Relaxed surfaces of Hf6Al2O (Fm-3m)

Miller indices refer to the conventional cell with roughly a = 8.7 Å. A slab's termination, or an adsorbate's site, needn't be the most stable one. Unless it was free, the lattice is the bulk crystal's, which may come from another functional.

A (111) slab (12 Al, 36 Hf and 6 O atoms), relaxed in r2SCAN:
54
Lattice="6.1675 0 0 0 10.6825 0 0 0 30.1073" pbc="T T F"
O 0 10.665 7.821
Hf 1.567 0.93 8.754
Hf 4.601 0.93 8.754
Hf 1.542 6.204 8.843
Hf 4.625 6.204 8.843
Hf 0 8.831 8.751
Al 0 3.579 8.869
Hf 3.084 3.592 8.859
Al 3.084 8.875 8.888
Hf 3.084 0.06 11.233
Hf 1.597 2.639 11.247
Hf 4.571 2.639 11.247
Hf 1.488 7.979 11.244
Hf 4.679 7.979 11.244
Al 3.084 5.344 11.26
Hf 0 5.402 11.256
Al 0 10.678 11.25
O 0 3.555 12.536
O 3.084 8.902 12.522
Hf 0 1.72 13.841
Al 3.084 1.775 13.798
Hf 1.591 4.475 13.84
Hf 4.577 4.475 13.84
Al 0 7.124 13.795
Hf 3.084 7.067 13.833
Hf 1.495 9.823 13.83
Hf 4.672 9.823 13.83
Hf 1.495 0.859 16.278
Hf 4.672 0.859 16.278
Al 0 3.559 16.313
Hf 3.084 3.615 16.274
Hf 1.591 6.208 16.267
Hf 4.577 6.208 16.267
Al 3.084 8.908 16.309
Hf 0 8.962 16.266
O 3.084 1.78 17.586
O 0 7.128 17.572
Al 3.084 5.339 18.847
Al 0 0.004 18.857
Hf 1.488 2.703 18.863
Hf 4.679 2.703 18.863
Hf 0 5.28 18.851
Hf 1.597 8.044 18.861
Hf 4.571 8.044 18.861
Hf 3.084 10.623 18.875
Al 3.084 1.807 21.219
Al 0 7.103 21.238
Hf 3.084 7.09 21.248
Hf 1.542 4.479 21.264
Hf 4.625 4.479 21.264
Hf 0 1.851 21.357
Hf 1.567 9.752 21.353
Hf 4.601 9.752 21.353
O 0 0.018 22.286

A (111) slab (6 Al, 18 Hf and 3 O atoms), relaxed in r2SCAN with the first 9 atoms held:
27
Lattice="6.1675 0 0 -3.0838 5.3413 0 0 0 28.8484" pbc="T T F"
O 0 3.561 12.536
Hf 0 1.722 13.836
Al 3.084 1.78 13.795
Hf -1.593 4.48 13.836
Hf 1.593 4.48 13.836
Hf 1.491 0.861 16.271
Hf 4.677 0.861 16.271
Al 0 3.561 16.313
Hf 3.084 3.62 16.271
O 0 0 7.798
Hf 1.568 0.905 8.767
Hf 4.6 0.905 8.767
Hf 3.084 3.531 8.767
Al 0 3.561 8.903
Hf 3.084 0.064 11.247
Hf 1.597 2.639 11.247
Hf 4.57 2.639 11.247
Al 0 0 11.259
O 3.084 1.78 17.578
Al 0 0 18.866
Hf -1.486 2.703 18.861
Hf 1.486 2.703 18.861
Hf 0 5.277 18.861
Hf 0 1.772 21.264
Al 3.084 1.78 21.279
Hf -1.549 4.455 21.264
Hf 1.549 4.455 21.264

A (100) slab (6 Al, 18 Hf and 3 O atoms), relaxed in r2SCAN with the first 9 atoms held:
27
Lattice="6.1675 0 0 0 6.1675 0 0 0 25.9749" pbc="T T F"
Hf 1.491 1.491 11.861
Hf 4.677 1.491 11.861
O 3.084 3.084 11.861
Hf 1.491 4.677 11.861
Hf 4.677 4.677 11.861
Hf 0 0 13.97
Al 3.084 0 14.042
Al 0 3.084 14.042
Hf 3.084 3.084 14.114
O 0 0 7.201
Hf 1.555 1.555 7.589
Hf 4.612 1.555 7.589
Hf 1.555 4.612 7.589
Hf 4.612 4.612 7.589
Al 3.084 0 9.617
Al 0 3.084 9.617
Hf 3.084 3.084 9.628
Hf 0 0 9.687
O 0 0 16.244
Hf 1.596 1.596 16.243
Hf 4.571 1.596 16.243
Hf 1.596 4.571 16.243
Hf 4.571 4.571 16.243
Al 3.084 0 18.251
Al 0 3.084 18.251
Hf 0 0 18.406
Hf 3.084 3.084 18.373

A (110) slab (8 Al, 24 Hf and 4 O atoms), relaxed in r2SCAN:
36
Lattice="6.1675 0 0 0 8.7222 0 0 0 27.2331" pbc="T T F"
Hf 1.517 0 7.639
Hf 4.651 0 7.639
Hf 3.084 2.239 8.98
O 3.084 4.361 9.012
Hf 3.084 6.483 8.98
Al 0 2.092 9.067
Al 0 6.63 9.067
Hf 1.607 0 10.519
Hf 4.561 0 10.519
Hf 1.487 4.361 10.572
Hf 4.68 4.361 10.572
Al 3.084 2.198 12.044
Al 3.084 6.524 12.044
O 0 0 12.073
Hf 0 2.258 12.109
Hf 0 6.464 12.109
Hf 1.496 4.361 13.574
Hf 4.672 4.361 13.574
Hf 1.588 0 13.659
Hf 4.58 0 13.659
Hf 3.084 2.103 15.124
Hf 3.084 6.62 15.124
Al 0 2.163 15.189
O 3.084 4.361 15.16
Al 0 6.559 15.189
Hf 1.597 0 16.661
Hf 4.571 0 16.661
Hf 1.477 4.361 16.714
Hf 4.691 4.361 16.714
O 0 0 18.221
Al 3.084 2.269 18.166
Al 3.084 6.453 18.166
Hf 0 2.122 18.253
Hf 0 6.6 18.253
Hf 1.567 4.361 19.594
Hf 4.601 4.361 19.594

A (331) slab (12 Al, 36 Hf and 6 O atoms), relaxed in r2SCAN with the first 19 atoms held:
54
Lattice="6.1675 0 0 3.0838 13.4419 0 0 0 27.9073" pbc="T T F"
O 0 0 11.953
Hf 1.491 4.587 12.403
Hf 4.677 4.587 12.403
Hf 3.084 11.249 12.469
Al 6.168 11.319 12.453
Hf 3.084 7.145 13.437
Hf 1.593 0.365 13.503
Hf 4.575 0.365 13.503
Al 6.168 7.075 13.453
O 3.084 4.952 13.954
Hf 4.575 9.539 14.404
Hf 7.76 9.539 14.404
Hf 3.084 2.76 14.47
Al 6.168 2.83 14.454
Hf 6.168 12.097 15.438
Hf 1.491 5.318 15.504
Hf 4.677 5.318 15.504
Al 3.084 12.027 15.454
O 6.168 9.905 15.955
Hf 4.591 12.366 7.616
Hf 7.744 12.367 7.616
O 3.084 3.375 8.253
Hf 3.084 1.325 8.456
Al 6.168 1.294 8.554
Hf 6.168 10.556 9.448
Hf 1.524 3.933 9.472
Hf 4.644 3.933 9.472
Al 3.084 10.688 9.505
O 6.167 8.505 9.998
Hf 6.168 6.438 10.434
Hf 4.689 13.051 10.447
Hf 7.646 13.051 10.447
Al 3.084 6.325 10.561
Al 3.084 2.132 11.446
Hf 6.168 2.194 11.428
Hf 4.566 8.851 11.489
Hf 7.769 8.851 11.489
Hf 1.591 1.058 16.425
Hf 4.576 1.058 16.425
Hf 6.167 7.715 16.453
Al 3.084 7.763 16.471
Al 3.084 3.604 17.38
Hf 6.168 3.471 17.501
Hf 4.557 10.289 17.451
Hf 7.778 10.289 17.451
O 6.168 1.409 17.95
Hf 1.538 6.059 18.384
Hf 4.629 6.059 18.384
Al 6.167 12.633 18.423
Hf 3.084 12.776 18.448
Hf 3.084 8.542 19.32
Al 6.167 8.521 19.376
Hf 4.659 10.897 20.283
Hf 7.675 10.897 20.283
